Relaxed surfaces of Pb8Zr5Ti3O24 (Pm)

Miller indices refer to the conventional cell with roughly a = 8.2 Å, b = 8.1 Å, c = 8.4 Å, beta = 90.9°. A slab's termination, or an adsorbate's site, needn't be the most stable one. Unless it was free, the lattice is the bulk crystal's, which may come from another functional.

A (001) slab (48 O, 16 Pb, 6 Ti and 10 Zr atoms), relaxed in r2SCAN with the first 40 atoms held:
80
Lattice="8.1863 0 0 0 8.0968 0 0 0 31.6671" pbc="T T F"
O 1.762 0 11.9
O 1.716 4.048 11.895
O 5.663 0 11.956
O 5.694 4.048 12.081
Zr 1.74 0 13.887
Zr 1.719 4.048 13.877
Ti 5.898 4.048 13.883
Zr 5.85 0 13.953
O 7.843 0 14.098
O 5.662 2.102 14.142
O 7.739 4.048 14.064
O 5.662 5.995 14.142
O 3.756 0 14.337
O 1.688 2.031 14.275
O 3.769 4.048 14.272
O 1.688 6.066 14.275
Pb 3.897 2.11 15.74
Pb 3.897 5.987 15.74
Pb 8.103 2.011 15.927
Pb 8.103 6.086 15.927
O 1.425 0 16.185
O 1.466 4.048 16.17
O 5.823 0 16.267
O 5.765 4.048 16.251
Ti 5.77 0 18.046
Ti 5.778 4.048 18.007
Zr 1.749 0 18.184
Zr 1.735 4.048 18.184
O 3.769 0 18.275
O 1.363 2.025 18.277
O 3.771 4.048 18.311
O 1.363 6.071 18.277
O 5.711 2.036 18.393
O 7.619 4.048 18.439
O 5.711 6.061 18.393
O 7.618 0 18.461
Pb 7.748 2.024 19.888
Pb 7.748 6.073 19.888
Pb 4.044 2.032 20.042
Pb 4.044 6.065 20.042
Pb 8.174 2.02 7.549
Pb 8.174 6.077 7.549
O 1.269 0 7.742
O 1.274 4.048 7.748
O 6.335 0 7.825
O 6.315 4.048 7.792
Ti 5.938 4.048 9.441
Ti 5.957 0 9.478
Zr 1.844 0 9.637
Zr 1.862 4.048 9.634
O 3.901 0 9.799
O 1.429 2.027 9.751
O 3.914 4.048 9.804
O 1.429 6.07 9.751
O 5.918 2.031 9.892
O 5.918 6.065 9.892
O 7.786 0 10.109
O 7.764 4.048 10.103
Pb 4.164 1.994 11.376
Pb 7.845 2.039 11.409
Pb 4.164 6.103 11.376
Pb 7.845 6.057 11.409
O 1.675 0 20.462
O 5.55 0 20.531
O 1.638 4.048 20.451
O 5.544 4.048 20.616
Zr 1.559 0 22.374
Zr 5.804 0 22.438
Zr 1.477 4.048 22.353
Ti 5.797 4.048 22.362
O 7.641 4.048 22.555
O 7.77 0 22.688
O 5.518 2.098 22.8
O 5.518 5.999 22.8
O 1.797 2.038 22.909
O 1.797 6.058 22.909
O 3.688 4.048 23.027
O 3.682 0 23.134
Pb 3.695 2.098 24.229
Pb 3.695 5.999 24.229

A (001) slab (48 O, 16 Pb, 6 Ti and 10 Zr atoms), relaxed in r2SCAN with the first 40 atoms held:
80
Lattice="8.1863 0 0 0 8.0968 0 0 0 31.6998" pbc="T T F"
Pb 4.043 2.11 11.625
Pb 4.043 5.987 11.625
Pb 0.063 2.011 11.812
Pb 0.063 6.086 11.812
O 1.572 0 12.07
O 1.613 4.048 12.055
O 5.912 4.048 12.136
O 5.97 0 12.152
Ti 5.917 0 13.931
Ti 5.924 4.048 13.892
Zr 1.895 0 14.069
Zr 1.882 4.048 14.069
O 3.916 0 14.16
O 1.509 2.025 14.162
O 3.918 4.048 14.196
O 1.509 6.071 14.162
O 7.765 0 14.346
O 5.858 2.036 14.278
O 7.766 4.048 14.324
O 5.858 6.061 14.278
Pb 7.894 2.024 15.773
Pb 7.894 6.073 15.773
Pb 4.191 2.032 15.927
Pb 4.191 6.065 15.927
O 1.762 0 16.212
O 1.716 4.048 16.208
O 5.663 0 16.268
O 5.694 4.048 16.394
Zr 1.74 0 18.199
Zr 1.719 4.048 18.19
Ti 5.898 4.048 18.195
Zr 5.85 0 18.265
O 7.843 0 18.41
O 7.739 4.048 18.376
O 5.662 2.102 18.454
O 5.662 5.995 18.454
O 3.756 0 18.65
O 1.688 2.031 18.587
O 3.769 4.048 18.584
O 1.688 6.066 18.587
Pb 4.054 1.979 7.612
Pb 4.054 6.117 7.612
O 2.568 0 7.893
O 5.452 0 7.861
O 2.508 4.048 7.873
O 5.585 4.048 7.985
Zr 1.884 0 9.728
Zr 5.969 0 9.74
Zr 1.811 4.048 9.673
Ti 5.974 4.048 9.677
O 7.863 4.048 9.946
O 7.979 0 9.997
O 5.701 2.086 9.992
O 5.701 6.01 9.992
O 1.867 2.031 10.173
O 1.867 6.065 10.173
O 3.899 4.048 10.312
O 3.893 0 10.389
Pb 3.849 2.103 20.006
Pb 3.849 5.994 20.006
Pb 7.908 2.044 20.065
Pb 7.908 6.053 20.065
O 5.878 4.048 20.548
O 1.462 0 20.608
O 5.917 0 20.558
O 1.463 4.048 20.586
Ti 5.698 0 22.302
Ti 5.704 4.048 22.287
Zr 1.81 0 22.477
O 3.823 0 22.54
Zr 1.801 4.048 22.474
O 3.809 4.048 22.515
O 5.904 2.022 22.675
O 5.904 6.075 22.675
O 1.477 2.028 23.018
O 7.689 4.048 23.038
O 1.477 6.069 23.018
O 7.685 0 23.071
Pb 7.599 2.028 24.179
Pb 7.599 6.069 24.179

A (010) slab (48 O, 16 Pb, 6 Ti and 10 Zr atoms), relaxed in r2SCAN with the first 40 atoms held:
80
Lattice="8.1863 0 0 -0.1467 8.4272 0 0 0 29.2551" pbc="T T F"
O 1.572 0.234 11.548
O 5.97 0.316 11.548
Ti 5.917 2.095 11.548
Zr 1.895 2.233 11.548
O 3.916 2.323 11.548
O 7.765 2.51 11.548
O 1.762 4.376 11.548
O 5.663 4.432 11.548
Zr 1.74 6.363 11.548
Zr 5.85 6.429 11.548
O 7.843 6.574 11.548
O 3.756 6.813 11.548
O 1.509 2.326 13.574
O 5.858 2.441 13.585
Pb 7.894 3.936 13.572
Pb 4.191 4.091 13.581
O 5.662 6.618 13.65
O 1.688 6.751 13.579
Pb -0.083 8.403 13.559
Pb 3.897 8.216 13.658
O 1.613 0.218 15.597
O 5.912 0.3 15.597
Ti 5.924 2.056 15.597
Zr 1.882 2.233 15.597
O 3.918 2.36 15.597
O 7.766 2.488 15.597
O 1.716 4.371 15.597
O 5.694 4.557 15.597
Zr 1.719 6.353 15.597
Ti 5.898 6.359 15.597
O 7.739 6.54 15.597
O 3.769 6.748 15.597
O 5.662 6.618 17.544
Pb 3.897 8.216 17.535
O 1.509 2.326 17.62
O 5.858 2.441 17.609
Pb 7.894 3.936 17.622
Pb 4.191 4.091 17.613
O 1.688 6.751 17.614
Pb -0.083 8.403 17.635
O 1.727 4.364 7.085
O 3.863 6.594 7.378
O 7.677 6.564 7.395
O 1.765 0.198 7.469
Zr 1.85 2.333 7.524
Zr 1.729 6.321 7.456
O 3.896 2.299 7.607
O 7.806 2.342 7.622
O 5.784 4.38 7.57
Ti 5.811 6.14 7.647
O 5.896 0.422 7.725
Ti 5.926 2.233 7.782
Pb 3.803 8.374 8.994
Pb 7.847 8.394 8.984
O 1.69 6.349 9.374
O 5.737 6.458 9.425
O 1.706 2.538 9.464
O 5.848 2.489 9.599
Pb 4.02 4.124 9.654
Pb 7.924 4.062 9.658
O 1.402 0.209 19.632
O 7.813 2.673 19.59
O 5.481 4.442 19.577
O 3.755 7.007 19.595
O 3.932 2.132 19.698
Ti 5.933 2.064 19.695
Zr 1.91 2.214 19.682
Zr 1.767 6.366 19.704
Zr 5.879 6.449 19.67
O 6.168 0.268 19.753
O 7.878 6.348 19.807
O 1.983 4.36 19.857
O 5.994 2.555 21.502
Pb 4.281 4.141 21.535
Pb 0.269 0.001 21.647
Pb 7.993 3.784 21.598
O 1.327 2.097 21.659
O 5.337 6.303 21.652
O 1.905 6.947 21.681
Pb 3.908 8.049 21.715

A (100) slab (48 O, 16 Pb, 6 Ti and 10 Zr atoms), relaxed in r2SCAN with the first 40 atoms held:
80
Lattice="8.0968 0 0 0 8.4285 0 0 0 29.4297" pbc="T T F"
O 0 5.912 11.433
O 4.048 5.933 11.434
O 4.048 1.881 11.477
O 0 1.85 11.582
Pb 2.024 4.488 11.587
Pb 6.073 4.488 11.587
Pb 2.011 0.025 11.874
Pb 6.086 0.025 11.874
O 2.025 6.129 13.36
O 6.071 6.129 13.36
O 0 8.222 13.387
O 4.048 8.238 13.427
O 2.031 1.708 13.616
O 6.066 1.708 13.616
Zr 4.048 2.106 13.64
O 0 4.084 13.649
O 4.048 4.088 13.603
Zr 0 2.097 13.661
Zr 0 6.229 13.745
Zr 4.048 6.229 13.731
O 0 1.682 15.685
O 4.048 1.747 15.696
Pb 2.11 0.282 15.85
Pb 5.987 0.282 15.85
O 4.048 6.137 15.769
O 0 6.174 15.766
Pb 2.032 4.411 16.072
Pb 6.065 4.411 16.072
O 2.102 1.91 17.587
O 5.995 1.91 17.587
O 4.048 3.971 17.584
O 0 4.096 17.55
O 2.036 6.089 17.71
O 6.061 6.089 17.71
O 4.048 8.231 17.727
Zr 0 2.102 17.772
Ti 4.048 2.173 17.819
Ti 0 6.437 17.763
Ti 4.048 6.476 17.77
O 0 8.216 17.785
O 0 1.484 7.52
O 4.048 1.611 7.628
Pb 2.1 0.3 7.663
Pb 5.996 0.3 7.663
O 0 6.022 7.68
O 4.048 5.956 7.693
Pb 2.011 4.603 7.751
Pb 6.086 4.603 7.751
O 4.048 3.848 9.445
O 0 3.984 9.402
O 2.089 1.699 9.476
O 6.008 1.699 9.476
Zr 0 2.01 9.508
Ti 4.048 2.07 9.541
Ti 0 6.329 9.528
Ti 4.048 6.351 9.529
O 2.031 5.95 9.586
O 6.066 5.95 9.586
O 4.048 8.104 9.572
O 0 8.105 9.664
Pb 2.023 4.455 19.488
Pb 6.074 4.455 19.488
O 0 5.923 19.736
O 4.048 5.94 19.713
O 4.048 2.213 19.766
O 0 2.266 19.868
Pb 2.013 0.06 20.312
Pb 6.083 0.06 20.312
O 4.048 8.351 21.613
Zr 4.048 2.22 21.733
Zr 0 6.172 21.721
Zr 4.048 6.18 21.696
O 2.025 6.393 21.732
O 6.072 6.393 21.732
O 0 8.35 21.658
Zr 0 2.227 21.818
O 2.032 1.877 21.993
O 6.065 1.877 21.993
O 4.048 4.189 22.105
O 0 4.198 22.202
